Computed properties of K2ZrF4Br2 (I4/mmm)

K2ZrF4Br2 was derived from Rb2ZrCl4Br2 (I4/m; itself a constructed crystal) by replacing Rb by K, then replacing Cl by F.

We optimised the atoms and lattice with plane-wave HSE06 in VASP, keeping the symmetry. For comparison we relaxed it with r2SCAN (VASP) and the machine-learned potential SevenNet-0.

Computing times, on virtual CPUs of a shared Intel Xeon server
Method | k-points | One run
HSE06 (VASP) | 2×2×2 | 5.8 min on 2 CPUs
r2SCAN (VASP) | 5×5×5 | 4.7 min on 2 CPUs
HSE06+BSE (VASP) | 4×4×4 | 13 min on 16 CPUs
SevenNet-0 | n/a | under 1 s on 1 CPU
One run is the wall time to compute the 9-atom cell from scratch, at fixed geometry with those k-points, plus any analysis of its bands, orbitals and charges, which differs between methods. Semilocal runs correct the energies, forces and stresses of HSE06 (VASP) for a coarse k-mesh, and a single run's time leaves them out. The time of a method with +BSE in its name includes its semilocal bands and screening, but not the run whose gap it borrows.

An atom moved by 1.2 Å as the cell relaxed, so its bonds may not be those that it was built with. The formation energy's elemental references include the Br2 molecule. The HSE06 k-mesh is coarse, which can put its gap about 0.1 eV off.

The crystal is tetragonal (I4/mmm). Its primitive cell in extended XYZ format, in Å:
9
Lattice="-3.5534 3.5534 4.5065 3.5534 -3.5534 4.5065 3.5534 3.5534 -4.5065" pbc="T T T"
F 0 1.995 0
F 0 5.112 0
F 5.112 0 0
F 1.995 0 0
Br 0 0 2.663
Br 0 0 6.35
K 0 3.553 2.253
K 3.553 0 2.253
Zr 0 0 0

K has 4 F at 2.74 Å; Zr has 2 Br at 2.66 and 4 F at 2.00 Å.

At 0 K, PBEsol in the program VASP finds no imaginary vibration at the zone centre.

Property | HSE06 | r2SCAN | SevenNet-0
Band gap (eV) | 5.96 | 4.98 | n/a
Formation energy (eV/atom) | −3.015 | −3.133 | −2.843
Volume per atom (Å³) | 25.29 | 24.27 | 25.76
Bulk modulus (GPa) | 16 | 19 | 15

In HSE06 the gap is indirect; the valence edge is mainly Br p; the conduction edge is mainly Zr d. LDA in the program GPAW disagrees on the volume per atom, giving 21.86 Å³. Local-orbital LDA in the program SIESTA disagrees on the volume per atom, giving 22.16 Å³. Excitons were added by the Bethe-Salpeter equation (HSE06+BSE, in VASP), on r2SCAN bands moved rigidly to the gap of HSE06. In tests, such excitons' binding energies lay 10 to 90% above those of published calculations. The ions are held still. In a polar crystal their screening weakens the real binding, at times severalfold if it is well under 1 eV. The equation's k-mesh and limited bands can put its refractive index 5% off, or 10% near the absorption edge. HSE06's gap is often 1 to 3 eV too narrow in a wide-gap crystal, and about 1 eV in a thin film, which puts the excitons too low by as much, and an index up to 15% too high. In HSE06+BSE, the lowest direct exciton's binding energy is 2.63 eV, the lowest bright exciton's energy is 3.41 eV and the mean refractive index at 589 nm is 1.69. The binding energy counts from the smallest direct gap, and that exciton is bright.